Relaxed structures from a DFT study of atomic N adsorbed on bare Ru(0001)

They can include metastable forms and reference structures, such as a clean host or a free molecule. Learned potentials proposed many of the starting structures, and made any amorphous part.

A slab (NRu64), relaxed in rev-vdW-DF2 with the first 32 atoms held:
65
Lattice="10.8452 0 0 -5.4226 9.3922 0 0 0 23.1219" pbc="T T F"
Ru 0 1.565 5.027
Ru 2.711 1.565 5.027
Ru 5.423 1.565 5.027
Ru 8.134 1.565 5.027
Ru -1.356 3.914 5.027
Ru 1.356 3.914 5.027
Ru 4.066 3.914 5.027
Ru 6.779 3.914 5.027
Ru -2.711 6.262 5.027
Ru 0 6.262 5.027
Ru 2.711 6.262 5.027
Ru 5.423 6.262 5.027
Ru -4.066 8.609 5.027
Ru -1.356 8.609 5.027
Ru 1.356 8.609 5.027
Ru 4.066 8.609 5.027
Ru 1.356 0.783 7.164
Ru 4.066 0.783 7.164
Ru 6.779 0.783 7.164
Ru 9.49 0.783 7.164
Ru 0 3.131 7.164
Ru 2.711 3.131 7.164
Ru 5.423 3.131 7.164
Ru 8.134 3.131 7.164
Ru -1.356 5.479 7.164
Ru 1.356 5.479 7.164
Ru 4.066 5.479 7.164
Ru 6.779 5.479 7.164
Ru -2.711 7.827 7.164
Ru 0 7.827 7.164
Ru 2.711 7.827 7.164
Ru 5.423 7.827 7.164
Ru 0.002 1.57 9.307
Ru 2.715 1.569 9.311
Ru 5.429 1.562 9.295
Ru 8.139 1.562 9.295
Ru -1.344 3.904 9.308
Ru 1.363 3.91 9.254
Ru 4.065 3.909 9.311
Ru 6.787 3.91 9.295
Ru -2.716 6.264 9.296
Ru 0.014 6.256 9.308
Ru 2.709 6.257 9.307
Ru 5.437 6.261 9.295
Ru -4.059 8.597 9.295
Ru -1.348 8.604 9.295
Ru 1.36 8.608 9.295
Ru 4.073 8.607 9.293
Ru 1.356 0.714 11.353
Ru 4.061 0.786 11.361
Ru 6.781 0.782 11.358
Ru 9.495 0.786 11.362
Ru -0.074 3.086 11.427
Ru 2.789 3.087 11.426
Ru 5.417 3.135 11.361
Ru 8.146 3.131 11.364
Ru -1.41 5.51 11.351
Ru 4.127 5.514 11.353
Ru 6.778 5.466 11.357
Ru 1.358 5.566 11.427
Ru -2.699 7.834 11.357
Ru 0.006 7.817 11.364
Ru 2.713 7.819 11.362
Ru 5.42 7.829 11.355
N 1.358 3.912 12.401

A slab (NRu64), relaxed in vdW-DF2 with the first 32 atoms held:
65
Lattice="11.1785 0 0 -5.5893 9.6809 0 0 0 23.8326" pbc="T T F"
Ru 0 1.613 5.181
Ru 2.795 1.613 5.181
Ru 5.589 1.613 5.181
Ru 8.384 1.613 5.181
Ru -1.398 4.034 5.181
Ru 1.398 4.034 5.181
Ru 4.191 4.034 5.181
Ru 6.987 4.034 5.181
Ru -2.795 6.455 5.181
Ru 0 6.455 5.181
Ru 2.795 6.455 5.181
Ru 5.589 6.455 5.181
Ru -4.191 8.874 5.181
Ru -1.398 8.874 5.181
Ru 1.398 8.874 5.181
Ru 4.191 8.874 5.181
Ru 1.398 0.807 7.384
Ru 4.191 0.807 7.384
Ru 6.987 0.807 7.384
Ru 9.782 0.807 7.384
Ru 0 3.227 7.384
Ru 2.795 3.227 7.384
Ru 5.589 3.227 7.384
Ru 8.384 3.227 7.384
Ru -1.398 5.647 7.384
Ru 1.398 5.647 7.384
Ru 4.191 5.647 7.384
Ru 6.987 5.647 7.384
Ru -2.795 8.068 7.384
Ru 0 8.068 7.384
Ru 2.795 8.068 7.384
Ru 5.589 8.068 7.384
Ru 1.403 4.031 9.524
Ru 0 1.621 9.595
Ru 2.798 1.62 9.599
Ru 5.595 1.611 9.581
Ru 8.387 1.611 9.581
Ru -1.386 4.022 9.596
Ru 4.188 4.028 9.599
Ru 6.994 4.03 9.581
Ru 0.015 6.449 9.596
Ru 2.788 6.449 9.595
Ru -2.801 6.458 9.578
Ru 5.604 6.455 9.578
Ru -4.184 8.861 9.578
Ru -1.39 8.87 9.581
Ru 1.401 8.873 9.581
Ru 4.197 8.872 9.578
Ru 1.396 0.725 11.698
Ru 4.183 0.813 11.709
Ru 6.988 0.807 11.704
Ru 9.789 0.811 11.709
Ru 5.58 3.232 11.709
Ru 8.398 3.229 11.712
Ru 6.986 5.632 11.702
Ru -1.464 5.685 11.696
Ru 4.262 5.69 11.698
Ru -2.78 8.076 11.702
Ru 0.006 8.055 11.712
Ru 2.796 8.057 11.709
Ru 5.584 8.071 11.7
Ru -0.085 3.178 11.782
Ru 2.884 3.176 11.781
Ru 1.398 5.746 11.782
N 1.401 4.032 12.726

A slab (NRu64), relaxed in RPBE with the first 32 atoms held:
65
Lattice="10.939 0 0 -5.4695 9.4735 0 0 0 23.322" pbc="T T F"
Ru 0 1.579 5.07
Ru 2.735 1.579 5.07
Ru 5.47 1.579 5.07
Ru 8.204 1.579 5.07
Ru -1.368 3.947 5.07
Ru 1.368 3.947 5.07
Ru 4.102 3.947 5.07
Ru 6.837 3.947 5.07
Ru -2.735 6.316 5.07
Ru 0 6.316 5.07
Ru 2.735 6.316 5.07
Ru 5.469 6.316 5.07
Ru -4.102 8.684 5.07
Ru -1.368 8.684 5.07
Ru 1.368 8.684 5.07
Ru 4.102 8.684 5.07
Ru 1.368 0.79 7.226
Ru 4.102 0.79 7.226
Ru 6.837 0.79 7.226
Ru 9.572 0.79 7.226
Ru 0 3.158 7.226
Ru 2.735 3.158 7.226
Ru 5.469 3.158 7.226
Ru 8.204 3.158 7.226
Ru -1.368 5.526 7.226
Ru 1.368 5.526 7.226
Ru 4.102 5.526 7.226
Ru 6.837 5.526 7.226
Ru -2.735 7.895 7.226
Ru 0 7.895 7.226
Ru 2.735 7.895 7.226
Ru 5.47 7.895 7.226
Ru 1.375 3.944 9.328
Ru 0.002 1.584 9.389
Ru 2.739 1.583 9.394
Ru 5.476 1.575 9.377
Ru 8.21 1.576 9.377
Ru -1.355 3.937 9.391
Ru 4.1 3.942 9.394
Ru 6.845 3.944 9.376
Ru -2.74 6.319 9.377
Ru 0.015 6.31 9.391
Ru 2.732 6.311 9.389
Ru 5.486 6.316 9.377
Ru -4.093 8.67 9.377
Ru -1.36 8.678 9.376
Ru 1.372 8.682 9.377
Ru 4.109 8.681 9.375
Ru 1.367 0.716 11.447
Ru -1.425 5.559 11.445
Ru 4.166 5.564 11.447
Ru 5.467 7.896 11.449
Ru 4.095 0.795 11.456
Ru 6.84 0.788 11.452
Ru 9.578 0.795 11.456
Ru -0.07 3.115 11.526
Ru 2.808 3.116 11.524
Ru 5.462 3.162 11.456
Ru 8.218 3.158 11.458
Ru 6.836 5.514 11.452
Ru 1.37 5.609 11.526
Ru -2.723 7.902 11.452
Ru 0.008 7.883 11.458
Ru 2.735 7.885 11.456
N 1.37 3.946 12.505
